Relaxed structures from a DFT study of NO adsorbed on α-cristobalite SiO2(101) with 4.9 single silanols per nm²

They can include metastable forms and reference structures, such as a clean host or a free molecule. Learned potentials proposed many of the starting structures, and made any amorphous part.

A slab (H16NO65Si32, net moment 1 μB), relaxed in r2SCAN+rVV10 with the first 40 atoms held:
114
Lattice="12.8567 0 0 -2.0524 12.6918 0 0 0 25" pbc="T T F"
H 7.08 2.814 5
H 3.353 5.987 5
H -0.375 9.16 5
H 8.755 12.333 5
H 1.73 0.184 5.474
H 10.859 3.357 5.474
H 7.132 6.53 5.474
H 3.405 9.703 5.474
O 5.86 1.102 6.332
O 2.133 4.275 6.332
O 11.262 7.448 6.332
O 7.535 10.621 6.332
Si 6.589 2.542 6.355
Si 2.862 5.715 6.355
Si -0.866 8.888 6.355
Si 8.264 12.061 6.355
Si 2.254 0.294 6.843
O 9.267 0.518 6.773
Si 11.383 3.467 6.843
O 5.539 3.691 6.773
Si 7.656 6.64 6.843
O 1.812 6.864 6.773
Si 3.929 9.813 6.843
O 10.941 10.037 6.773
O 0 2.816 6.898
O 9.129 5.989 6.898
O 5.402 9.162 6.898
O 1.675 12.335 6.898
Si 5.232 0.017 7.345
O 2.383 1.84 7.29
Si 1.505 3.19 7.345
O 11.512 5.013 7.29
Si 10.634 6.363 7.345
O 7.785 8.186 7.29
Si 6.907 9.536 7.345
O 4.058 11.358 7.29
O 7.806 2.577 7.414
O 4.078 5.75 7.414
O 0.351 8.923 7.414
O 9.48 12.096 7.414
Si 9.107 1.721 7.85
O 10.408 2.677 7.863
Si 5.377 4.891 7.851
O 6.679 5.848 7.863
Si 1.65 8.064 7.854
O 2.952 9.02 7.863
Si 10.78 11.237 7.855
O -0.775 12.193 7.863
O 5.247 0.654 8.826
O 1.524 3.836 8.821
O 10.665 7.014 8.817
O 6.901 10.17 8.832
O 5.19 4.298 9.342
O 1.457 7.486 9.35
O 8.93 1.155 9.352
O 10.586 10.67 9.357
O 0.065 2.182 10.241
O 9.16 5.383 10.217
Si 9.97 6.786 10.248
Si 4.562 0.423 10.264
Si 0.846 3.602 10.26
O 5.433 8.56 10.3
Si 6.238 9.963 10.288
O 1.718 11.702 10.251
O 3.552 1.642 10.584
O -0.174 4.809 10.586
O 8.968 8.011 10.56
O 5.257 11.201 10.628
Si 9.397 1.403 10.882
Si 5.655 4.533 10.876
Si 1.921 7.7 10.889
Si 11.051 10.882 10.896
O 7.128 3.929 11.143
O 3.386 7.083 11.146
O -0.336 10.272 11.147
O 10.857 0.782 11.167
O 9.524 2.974 11.232
O 5.772 6.105 11.21
O 2.039 9.269 11.251
O -1.688 12.449 11.267
O 5.713 0.447 11.4
Si 12.411 1.147 11.387
O 2.004 3.627 11.39
Si 8.67 4.338 11.361
O 11.119 6.788 11.387
Si 4.93 7.47 11.4
O 7.415 9.975 11.402
Si 1.213 10.647 11.382
Si 3.327 2.762 11.737
Si -0.413 5.927 11.738
Si 8.732 9.096 11.743
O 8.329 0.65 11.834
O 4.6 3.755 11.827
O 0.854 6.926 11.831
O 9.995 10.104 11.845
Si 5.013 12.334 11.765
O -0.2 1.834 12.845
O 8.904 5.032 12.819
O 1.442 11.318 12.849
O 5.134 8.062 12.895
O -0.77 5.195 13.149
O 8.402 8.318 13.134
H 0.709 1.795 13.173
O 2.973 2.036 13.152
H 9.81 4.988 13.157
H 8.707 7.407 13.216
H 6.044 8.126 13.212
H 2.325 11.215 13.228
O 4.699 11.682 13.218
H 3.391 1.19 13.339
H -0.382 4.33 13.315
H 5.43 11.267 13.688
N 7.761 11.368 13.978
O 8.411 12.308 14.034

A slab (H16NO65Si32, net moment 1 μB), relaxed in r2SCAN+rVV10 with the first 40 atoms held:
114
Lattice="12.8567 0 0 -2.0524 12.6918 0 0 0 25" pbc="T T F"
H 7.08 2.814 5
H 3.353 5.987 5
H -0.375 9.16 5
H 8.755 12.333 5
H 1.73 0.184 5.474
H 10.859 3.357 5.474
H 7.132 6.53 5.474
H 3.405 9.703 5.474
O 5.86 1.102 6.332
O 2.133 4.275 6.332
O 11.262 7.448 6.332
O 7.535 10.621 6.332
Si 6.589 2.542 6.355
Si 2.862 5.715 6.355
Si -0.866 8.888 6.355
Si 8.264 12.061 6.355
Si 2.254 0.294 6.843
O 9.267 0.518 6.773
Si 11.383 3.467 6.843
O 5.539 3.691 6.773
Si 7.656 6.64 6.843
O 1.812 6.864 6.773
Si 3.929 9.813 6.843
O 10.941 10.037 6.773
O 0 2.816 6.898
O 9.129 5.989 6.898
O 5.402 9.162 6.898
O 1.675 12.335 6.898
Si 5.232 0.017 7.345
O 2.383 1.84 7.29
Si 1.505 3.19 7.345
O 11.512 5.013 7.29
Si 10.634 6.363 7.345
O 7.785 8.186 7.29
Si 6.907 9.536 7.345
O 4.058 11.358 7.29
O 7.806 2.577 7.414
O 4.078 5.75 7.414
O 0.351 8.923 7.414
O 9.48 12.096 7.414
Si 9.105 1.719 7.853
O 10.408 2.674 7.864
Si 5.378 4.891 7.853
O 6.679 5.848 7.863
Si 1.651 8.065 7.853
O 2.952 9.021 7.863
Si 10.78 11.238 7.853
O -0.774 12.194 7.863
O 5.249 0.665 8.82
O 1.523 3.833 8.823
O 10.649 7.008 8.823
O 6.914 10.177 8.826
O 5.19 4.309 9.348
O 8.915 1.148 9.353
O 1.463 7.489 9.352
O 10.594 10.669 9.353
O 0.059 2.181 10.244
O 9.179 5.356 10.238
O 1.74 11.702 10.243
Si 4.57 0.431 10.259
Si 0.845 3.598 10.262
Si 9.969 6.771 10.261
O 5.451 8.539 10.266
Si 6.244 9.951 10.272
O 3.551 1.64 10.585
O -0.171 4.811 10.587
O 8.953 7.981 10.594
O 5.24 11.172 10.606
Si 9.387 1.37 10.887
Si 5.654 4.532 10.885
Si 1.928 7.706 10.89
Si 11.064 10.883 10.89
O 10.855 0.761 11.145
O 7.125 3.926 11.149
O -0.32 10.281 11.145
O 5.773 6.101 11.239
O 3.396 7.095 11.151
O 9.504 2.937 11.255
O 2.048 9.274 11.254
O -1.683 12.449 11.266
O 5.732 0.466 11.384
Si 12.402 1.139 11.383
O 2.002 3.623 11.394
Si 8.671 4.314 11.378
O 11.128 6.79 11.39
Si 4.943 7.477 11.39
O 7.413 9.975 11.391
Si 1.228 10.656 11.38
Si 3.324 2.757 11.741
Si -0.404 5.929 11.739
Si 8.732 9.106 11.741
Si 5 12.3 11.746
O 8.334 0.592 11.841
O 4.596 3.752 11.83
O 0.865 6.927 11.831
O 10.014 10.086 11.828
O -0.227 1.825 12.844
O 8.905 4.996 12.84
O 1.465 11.335 12.842
O 5.173 8.122 12.865
H 0.674 1.77 13.192
O 2.975 2.028 13.154
H 9.812 4.954 13.175
O -0.757 5.2 13.153
H 6.082 8.109 13.192
O 8.384 8.393 13.164
H 2.368 11.28 13.184
O 4.624 11.611 13.172
H 3.369 1.166 13.326
H -0.365 4.337 13.322
H 8.769 7.526 13.335
H 5.163 10.879 13.485
N 8.319 11.698 14.034
O 7.346 11.297 14.492

A slab (H16NO65Si32, net moment 1 μB), relaxed in r2SCAN+rVV10 with the first 40 atoms held:
114
Lattice="12.8567 0 0 -2.0524 12.6918 0 0 0 25" pbc="T T F"
H 7.08 2.814 5
H 3.353 5.987 5
H -0.375 9.16 5
H 8.755 12.333 5
H 1.73 0.184 5.474
H 10.859 3.357 5.474
H 7.132 6.53 5.474
H 3.405 9.703 5.474
O 5.86 1.102 6.332
O 2.133 4.275 6.332
O 11.262 7.448 6.332
O 7.535 10.621 6.332
Si 6.589 2.542 6.355
Si 2.862 5.715 6.355
Si -0.866 8.888 6.355
Si 8.264 12.061 6.355
Si 2.254 0.294 6.843
O 9.267 0.518 6.773
Si 11.383 3.467 6.843
O 5.539 3.691 6.773
Si 7.656 6.64 6.843
O 1.812 6.864 6.773
Si 3.929 9.813 6.843
O 10.941 10.037 6.773
O 0 2.816 6.898
O 9.129 5.989 6.898
O 5.402 9.162 6.898
O 1.675 12.335 6.898
Si 5.232 0.017 7.345
O 2.383 1.84 7.29
Si 1.505 3.19 7.345
O 11.512 5.013 7.29
Si 10.634 6.363 7.345
O 7.785 8.186 7.29
Si 6.907 9.536 7.345
O 4.058 11.358 7.29
O 7.806 2.577 7.414
O 4.078 5.75 7.414
O 0.351 8.923 7.414
O 9.48 12.096 7.414
Si 9.106 1.72 7.851
O 10.407 2.676 7.863
Si 5.378 4.891 7.852
O 6.679 5.848 7.863
Si 1.651 8.064 7.853
O 2.952 9.02 7.863
Si 10.781 11.238 7.853
O -0.775 12.194 7.863
O 5.249 0.661 8.822
O 1.524 3.836 8.822
O 10.652 7.011 8.822
O 6.905 10.174 8.828
O 5.193 4.3 9.344
O 1.458 7.486 9.349
O 8.924 1.146 9.351
O 10.595 10.666 9.353
O 0.059 2.191 10.246
O 9.169 5.374 10.237
O 1.728 11.707 10.248
Si 4.567 0.431 10.261
Si 0.847 3.606 10.263
Si 9.971 6.78 10.26
O 5.443 8.556 10.292
Si 6.238 9.965 10.281
O 3.554 1.647 10.583
O -0.167 4.819 10.587
O 8.964 7.999 10.589
O 5.247 11.194 10.617
Si 9.397 1.383 10.882
Si 5.66 4.532 10.879
Si 1.928 7.704 10.886
Si 11.067 10.888 10.887
O 7.13 3.925 11.148
O 3.393 7.084 11.139
O -0.323 10.277 11.149
O 10.861 0.766 11.152
O 9.521 2.954 11.231
O 5.778 6.104 11.216
O 2.051 9.273 11.243
O -1.673 12.456 11.251
O 5.722 0.461 11.393
Si 12.409 1.143 11.383
O 2.005 3.629 11.394
Si 8.674 4.32 11.373
O 11.127 6.794 11.392
Si 4.937 7.471 11.395
O 7.416 9.987 11.394
Si 1.227 10.652 11.38
Si 3.328 2.764 11.738
Si -0.404 5.935 11.74
Si 8.736 9.119 11.737
O 8.334 0.626 11.838
O 4.601 3.758 11.828
O 0.864 6.934 11.833
O 10.007 10.113 11.835
Si 5.008 12.324 11.758
O -0.213 1.815 12.849
O 8.911 4.991 12.839
O 1.465 11.32 12.847
O 5.14 8.075 12.886
H 0.696 1.777 13.18
O 2.977 2.036 13.152
H 9.82 4.954 13.168
O -0.758 5.207 13.154
H 6.047 8.119 13.213
O 8.39 8.411 13.163
H 2.359 11.238 13.205
O 4.665 11.659 13.199
H 3.397 1.19 13.338
H -0.35 4.354 13.334
H 8.788 7.555 13.352
H 5.351 11.136 13.632
O 8.264 11.637 14.08
N 7.378 11.066 14.526

A slab (H16NO65Si32, net moment 1 μB), relaxed in r2SCAN+rVV10 with the first 40 atoms held:
114
Lattice="12.8567 0 0 -2.0524 12.6918 0 0 0 25" pbc="T T F"
H 7.08 2.81 5
H 3.35 5.99 5
H -0.38 9.16 5
H 8.76 12.33 5
H 1.73 0.18 5.47
H 10.86 3.36 5.47
H 7.13 6.53 5.47
H 3.4 9.7 5.47
O 5.86 1.1 6.33
O 2.13 4.28 6.33
O 11.26 7.45 6.33
O 7.54 10.62 6.33
Si 6.59 2.54 6.36
Si 2.86 5.72 6.36
Si -0.87 8.89 6.36
Si 8.26 12.06 6.36
Si 2.25 0.29 6.84
O 9.27 0.52 6.77
Si 11.38 3.47 6.84
O 5.54 3.69 6.77
Si 7.66 6.64 6.84
O 1.81 6.86 6.77
Si 3.93 9.81 6.84
O 10.94 10.04 6.77
O 0 2.82 6.9
O 9.13 5.99 6.9
O 5.4 9.16 6.9
O 1.68 12.34 6.9
Si 5.23 0.02 7.34
O 2.38 1.84 7.29
Si 1.5 3.19 7.34
O 11.51 5.01 7.29
Si 10.63 6.36 7.34
O 7.78 8.19 7.29
Si 6.91 9.54 7.34
O 4.06 11.36 7.29
O 7.81 2.58 7.41
O 4.08 5.75 7.41
O 0.35 8.92 7.41
O 9.48 12.1 7.41
Si 5.38 4.891 7.849
Si 9.108 1.72 7.851
O 10.408 2.676 7.861
O 6.682 5.846 7.859
Si 1.65 8.063 7.85
O 2.952 9.018 7.859
Si 10.775 11.239 7.851
O -0.774 12.187 7.863
O 5.253 0.652 8.825
O 1.524 3.833 8.82
O 10.655 7.006 8.817
O 6.918 10.183 8.82
O 8.924 1.148 9.349
O 5.191 4.313 9.346
O 10.561 10.668 9.346
O 1.466 7.496 9.353
O 0.069 2.171 10.238
O 9.174 5.36 10.227
O 5.448 8.54 10.249
Si 4.579 0.422 10.268
Si 0.849 3.591 10.259
Si 9.972 6.77 10.254
Si 6.243 9.953 10.263
O 1.724 11.705 10.256
O 3.568 1.642 10.586
O -0.172 4.798 10.588
O 8.961 7.985 10.58
O 5.24 11.169 10.604
Si 9.39 1.375 10.885
Si 5.655 4.535 10.883
Si 1.921 7.709 10.894
Si 11.045 10.873 10.879
O 10.859 0.765 11.148
O 7.125 3.931 11.147
O -0.341 10.255 11.093
O 9.51 2.945 11.244
O 5.771 6.107 11.236
O 3.393 7.109 11.165
O 2.033 9.275 11.276
O -1.684 12.437 11.259
O 5.734 0.447 11.399
Si 12.409 1.132 11.379
O 2.006 3.616 11.391
Si 8.672 4.317 11.37
O 11.127 6.781 11.387
Si 4.945 7.484 11.378
O 7.407 9.964 11.389
Si 1.195 10.652 11.375
Si 3.332 2.756 11.74
Si -0.406 5.918 11.737
Si 8.726 9.096 11.737
O 8.329 0.607 11.828
O 4.597 3.76 11.831
O 0.862 6.917 11.827
O 9.998 10.091 11.835
Si 5.013 12.291 11.757
O -0.209 1.815 12.84
O 8.908 5.005 12.83
O 1.379 11.333 12.842
O 5.186 8.142 12.851
O 8.37 8.359 13.146
H 0.697 1.771 13.175
O 2.985 2.024 13.153
H 9.812 4.956 13.17
O -0.757 5.194 13.153
H 6.099 8.122 13.171
O 4.708 11.593 13.189
H 3.391 1.167 13.322
H -0.369 4.328 13.322
H 8.75 7.488 13.305
H 2.174 11.075 13.327
H 5.127 10.752 13.391
O 2.368 8.241 14.394
N 2.989 9.193 14.526
